Relaxed structures from a DFT study of CH3CH(CH2)CH3 adsorbed on Al/Ni-terminated NiAl(110)

They can include metastable forms and reference structures, such as a clean host or a free molecule. Learned potentials proposed many of the starting structures, and made any amorphous part.

A slab (Al32C4H9Ni32), relaxed in rev-vdW-DF2 with the first 32 atoms held:
77
Lattice="9.9787 0 0 -3.3262 9.408 0 0 0 25" pbc="T T F"
Ni 0 0 6
Al 2.495 0 6
Ni 4.989 0 6
Al 7.484 0 6
Al -0.832 2.352 6
Ni 1.663 2.352 6
Al 4.158 2.352 6
Ni 6.652 2.352 6
Ni -1.663 4.704 6
Al 0.832 4.704 6
Ni 3.326 4.704 6
Al 5.821 4.704 6
Al -2.495 7.056 6
Ni 0 7.056 6
Al 2.495 7.056 6
Ni 4.989 7.056 6
Al 0.832 1.176 8.037
Ni 3.326 1.176 8.037
Al 5.821 1.176 8.037
Ni 8.316 1.176 8.037
Ni 0 3.528 8.037
Al 2.495 3.528 8.037
Ni 4.989 3.528 8.037
Al 7.484 3.528 8.037
Al -0.832 5.88 8.037
Ni 1.663 5.88 8.037
Al 4.158 5.88 8.037
Ni 6.653 5.88 8.037
Ni -1.663 8.232 8.037
Al 0.832 8.232 8.037
Ni 3.326 8.232 8.037
Al 5.821 8.232 8.037
Ni 5.012 0.018 10.007
Al -0.823 2.345 10.049
Ni 1.672 2.342 10.023
Ni 6.663 2.341 10.018
Ni 3.332 4.696 10.021
Al 5.816 4.682 10.031
Ni 4.997 7.046 10.018
Al 2.505 7.059 10.037
Al 4.176 9.405 10.047
Al 4.162 2.349 10.05
Ni -1.655 4.721 10.082
Al 0.837 4.693 10.058
Ni -0.005 7.026 10.084
Al -2.477 7.053 10.094
Ni -3.299 9.395 10.052
Al -0.824 9.388 10.087
Ni 6.564 5.804 11.943
Ni 1.693 5.88 11.945
Ni 3.362 1.199 11.981
Ni 8.336 1.169 11.978
Ni 0.004 3.514 11.978
Ni 4.987 3.513 11.978
Ni 3.347 8.233 11.97
Al 7.486 3.496 12.138
Ni -1.647 8.233 12.084
Al 5.803 8.226 12.108
Al 0.9 8.262 12.074
Al 0.854 1.183 12.154
Al 5.845 1.178 12.171
Al 2.496 3.528 12.167
Al 4.139 5.871 12.157
Al -0.789 5.858 12.287
H -1.547 8.01 13.937
C -1.254 6.913 14.022
H 6.817 5.908 14.253
H -0.289 6.981 14.561
H -1.347 4.279 14.869
C 7.656 6.24 14.909
H 6.608 8.087 15.424
C -1.756 5 15.597
C 7.072 7.223 15.927
H 7.45 4.486 16.188
H -0.934 5.28 16.277
H 6.302 6.741 16.549
H -2.117 7.605 16.594

A slab (Al32C4H9Ni32), relaxed in rev-vdW-DF2 with the first 32 atoms held:
77
Lattice="9.9787 0 0 -3.3262 9.408 0 0 0 25" pbc="T T F"
Ni 0 0 6
Al 2.495 0 6
Ni 4.989 0 6
Al 7.484 0 6
Al -0.832 2.352 6
Ni 1.663 2.352 6
Al 4.158 2.352 6
Ni 6.652 2.352 6
Ni -1.663 4.704 6
Al 0.832 4.704 6
Ni 3.326 4.704 6
Al 5.821 4.704 6
Al -2.495 7.056 6
Ni 0 7.056 6
Al 2.495 7.056 6
Ni 4.989 7.056 6
Al 0.832 1.176 8.037
Ni 3.326 1.176 8.037
Al 5.821 1.176 8.037
Ni 8.316 1.176 8.037
Ni 0 3.528 8.037
Al 2.495 3.528 8.037
Ni 4.989 3.528 8.037
Al 7.484 3.528 8.037
Al -0.832 5.88 8.037
Ni 1.663 5.88 8.037
Al 4.158 5.88 8.037
Ni 6.653 5.88 8.037
Ni -1.663 8.232 8.037
Al 0.832 8.232 8.037
Ni 3.326 8.232 8.037
Al 5.821 8.232 8.037
Ni 0.021 0.017 10.008
Ni 1.676 2.343 10.023
Ni 6.661 2.344 10.023
Ni -1.657 4.698 10.024
Al 0.825 4.68 10.028
Ni 0.006 7.046 10.012
Al -2.483 7.059 10.037
Al -0.814 9.407 10.047
Al -0.826 2.35 10.054
Al 4.166 2.345 10.052
Ni 3.332 4.719 10.079
Al 5.824 4.692 10.053
Ni 4.987 7.028 10.08
Al 2.514 7.054 10.091
Ni 1.689 9.394 10.057
Al 4.165 9.389 10.087
Ni 1.58 5.801 11.928
Ni 6.679 5.875 11.938
Ni 3.347 1.17 11.98
Ni 8.349 1.195 11.985
Ni 0.003 3.517 11.982
Ni 4.998 3.52 11.978
Ni -1.647 8.234 11.967
Al 0.806 8.218 12.104
Ni 3.338 8.244 12.084
Al 5.882 8.26 12.08
Al 0.853 1.177 12.17
Al 5.843 1.189 12.155
Al 2.501 3.501 12.155
Al 7.491 3.527 12.163
Al -0.844 5.874 12.166
Al 4.187 5.862 12.281
H 3.168 7.945 13.906
C 3.66 6.922 14.003
H 2.833 6.331 14.439
H 5.708 7.454 14.503
H 5.475 5.005 14.884
C 4.801 7.08 15.029
H 4.233 9.096 15.644
C 5.167 5.733 15.652
C 4.438 8.114 16.098
H 4.301 5.311 16.189
H 5.993 5.841 16.37
H 3.537 7.799 16.65
H 5.256 8.238 16.825

A slab (Al32C4H9Ni32), relaxed in rev-vdW-DF2 with the first 32 atoms held:
77
Lattice="9.9787 0 0 -3.3262 9.408 0 0 0 25" pbc="T T F"
Ni 0 0 6
Al 2.495 0 6
Ni 4.989 0 6
Al 7.484 0 6
Al -0.832 2.352 6
Ni 1.663 2.352 6
Al 4.158 2.352 6
Ni 6.652 2.352 6
Ni -1.663 4.704 6
Al 0.832 4.704 6
Ni 3.326 4.704 6
Al 5.821 4.704 6
Al -2.495 7.056 6
Ni 0 7.056 6
Al 2.495 7.056 6
Ni 4.989 7.056 6
Al 0.832 1.176 8.037
Ni 3.326 1.176 8.037
Al 5.821 1.176 8.037
Ni 8.316 1.176 8.037
Ni 0 3.528 8.037
Al 2.495 3.528 8.037
Ni 4.989 3.528 8.037
Al 7.484 3.528 8.037
Al -0.832 5.88 8.037
Ni 1.663 5.88 8.037
Al 4.158 5.88 8.037
Ni 6.653 5.88 8.037
Ni -1.663 8.232 8.037
Al 0.832 8.232 8.037
Ni 3.326 8.232 8.037
Al 5.821 8.232 8.037
Ni 9.969 0.003 10.014
Ni 1.657 2.36 10.014
Al 4.164 2.354 10.039
Ni 6.658 2.359 10.017
Ni 3.328 4.698 10.02
Ni 8.311 4.697 10.017
Al 7.484 7.05 10.039
Ni 4.995 7.056 10.02
Al 2.493 0.001 10.076
Al 7.478 0.002 10.05
Al -0.83 2.351 10.05
Al 0.828 4.709 10.05
Al 5.82 4.705 10.053
Ni 0.018 7.084 10.094
Al 2.495 7.056 10.074
Ni 1.643 9.381 10.094
Ni 3.342 1.222 11.952
Ni 8.324 1.178 11.971
Ni 0.001 3.519 11.971
Ni 4.988 3.529 11.974
Ni 1.661 5.859 11.979
Ni 6.651 5.881 11.974
Ni -1.702 8.202 11.952
Ni 3.345 8.242 11.979
Al 0.839 1.17 12.143
Al 5.842 1.2 12.123
Al -0.847 5.852 12.123
Al 4.164 5.875 12.131
Al 2.493 3.524 12.151
Al 7.484 3.528 12.163
Al 5.824 8.234 12.151
Al 0.837 8.227 12.473
H 1.803 5.938 14.453
H 3.315 8.079 14.455
C 0.509 8.455 14.497
H 3.812 0.143 14.647
H -0.531 8.108 14.645
C 1.414 6.274 15.436
C 2.867 8.333 15.437
H 6.224 0.022 15.535
H 0.391 5.876 15.533
C 1.439 7.797 15.522
H 2.041 5.811 16.215
H 3.511 7.897 16.217
H 1.047 8.073 16.524

A slab (Al32C4H9Ni32), relaxed in rev-vdW-DF2 with the first 32 atoms held:
77
Lattice="9.9787 0 0 -3.3262 9.408 0 0 0 25" pbc="T T F"
Ni 0 0 6
Al 2.495 0 6
Ni 4.989 0 6
Al 7.484 0 6
Al -0.832 2.352 6
Ni 1.663 2.352 6
Al 4.158 2.352 6
Ni 6.652 2.352 6
Ni -1.663 4.704 6
Al 0.832 4.704 6
Ni 3.326 4.704 6
Al 5.821 4.704 6
Al -2.495 7.056 6
Ni 0 7.056 6
Al 2.495 7.056 6
Ni 4.989 7.056 6
Al 0.832 1.176 8.037
Ni 3.326 1.176 8.037
Al 5.821 1.176 8.037
Ni 8.316 1.176 8.037
Ni 0 3.528 8.037
Al 2.495 3.528 8.037
Ni 4.989 3.528 8.037
Al 7.484 3.528 8.037
Al -0.832 5.88 8.037
Ni 1.663 5.88 8.037
Al 4.158 5.88 8.037
Ni 6.653 5.88 8.037
Ni -1.663 8.232 8.037
Al 0.832 8.232 8.037
Ni 3.326 8.232 8.037
Al 5.821 8.232 8.037
Ni 1.674 2.346 10.023
Ni 0.013 7.047 10.024
Al 2.502 7.04 10.047
Al -2.474 7.07 10.028
Ni 5.001 7.053 10.012
Ni -3.319 9.404 10.024
Ni 1.654 9.383 10.008
Al 4.159 9.396 10.037
Al -0.819 2.353 10.053
Al 4.178 2.352 10.087
Ni 6.679 2.363 10.081
Al 0.841 4.698 10.052
Ni 3.348 4.684 10.057
Al 5.829 4.686 10.091
Ni 8.304 4.693 10.079
Al -0.827 9.404 10.054
Ni 8.33 1.152 11.937
Ni 6.699 5.984 11.928
Ni 3.32 1.138 11.985
Ni 0.01 3.522 11.979
Ni 1.675 5.863 11.98
Ni -1.651 8.232 11.982
Ni 3.33 8.217 11.967
Al 5.815 1.109 12.079
Ni 4.982 3.516 12.084
Al 4.162 5.91 12.105
Al 0.835 1.17 12.163
Al 2.49 3.503 12.155
Al -0.805 5.882 12.156
Al 0.838 8.211 12.17
Al 5.822 8.245 12.166
Al 7.51 3.505 12.285
H 5.204 3.784 13.906
C 6.329 3.63 14.006
H 6.438 1.512 14.483
H 6.63 4.595 14.456
H 8.706 2.457 14.867
C 6.525 2.484 15.019
H 4.433 2.412 15.639
C 7.921 2.528 15.638
C 5.433 2.507 16.092
H 8.07 3.474 16.185
H 8.064 1.699 16.348
H 5.464 3.454 16.655
H 5.562 1.68 16.807

A slab (Al32C4H9Ni32), relaxed in rev-vdW-DF2 with the first 32 atoms held:
77
Lattice="9.9787 0 0 -3.3262 9.408 0 0 0 25" pbc="T T F"
Ni 0 0 6
Al 2.495 0 6
Ni 4.989 0 6
Al 7.484 0 6
Al -0.832 2.352 6
Ni 1.663 2.352 6
Al 4.158 2.352 6
Ni 6.652 2.352 6
Ni -1.663 4.704 6
Al 0.832 4.704 6
Ni 3.326 4.704 6
Al 5.821 4.704 6
Al -2.495 7.056 6
Ni 0 7.056 6
Al 2.495 7.056 6
Ni 4.989 7.056 6
Al 0.832 1.176 8.037
Ni 3.326 1.176 8.037
Al 5.821 1.176 8.037
Ni 8.316 1.176 8.037
Ni 0 3.528 8.037
Al 2.495 3.528 8.037
Ni 4.989 3.528 8.037
Al 7.484 3.528 8.037
Al -0.832 5.88 8.037
Ni 1.663 5.88 8.037
Al 4.158 5.88 8.037
Ni 6.653 5.88 8.037
Ni -1.663 8.232 8.037
Al 0.832 8.232 8.037
Ni 3.326 8.232 8.037
Al 5.821 8.232 8.037
Ni 1.671 2.342 10.013
Al -0.82 2.355 10.037
Ni -1.642 4.721 10.008
Al 0.85 4.702 10.047
Ni 0.012 7.045 10.022
Ni 4.999 7.047 10.024
Ni -3.32 9.402 10.024
Al -0.838 9.384 10.029
Ni 4.996 0.013 10.078
Al 4.178 2.35 10.092
Ni 6.651 2.324 10.08
Ni 3.353 4.69 10.055
Al 5.829 4.685 10.087
Al 2.503 7.048 10.051
Al -2.489 7.053 10.054
Al 4.162 9.396 10.054
Ni 3.243 1.095 11.93
Ni 8.343 1.172 11.939
Ni 0.018 3.529 11.967
Ni 1.685 5.872 11.979
Ni 6.687 5.899 11.986
Ni -1.66 8.219 11.982
Ni 3.336 8.22 11.977
Al 2.472 3.514 12.104
Ni 5.007 3.539 12.085
Al 7.547 3.556 12.081
Al 0.82 1.169 12.166
Al -0.809 5.88 12.17
Al 4.181 5.89 12.156
Al 0.838 8.201 12.152
Al 5.828 8.231 12.164
Al 5.849 1.153 12.274
H 4.86 3.233 13.916
C 5.304 2.188 14.002
H 4.449 1.623 14.418
H 7.372 2.606 14.532
H 6.996 0.166 14.883
C 6.441 2.276 15.043
C 6.723 0.904 15.655
H 5.971 4.312 15.679
C 6.117 3.314 16.122
H 5.829 0.527 16.18
H 7.547 0.957 16.382
H 5.194 3.04 16.658
H 6.931 3.386 16.86
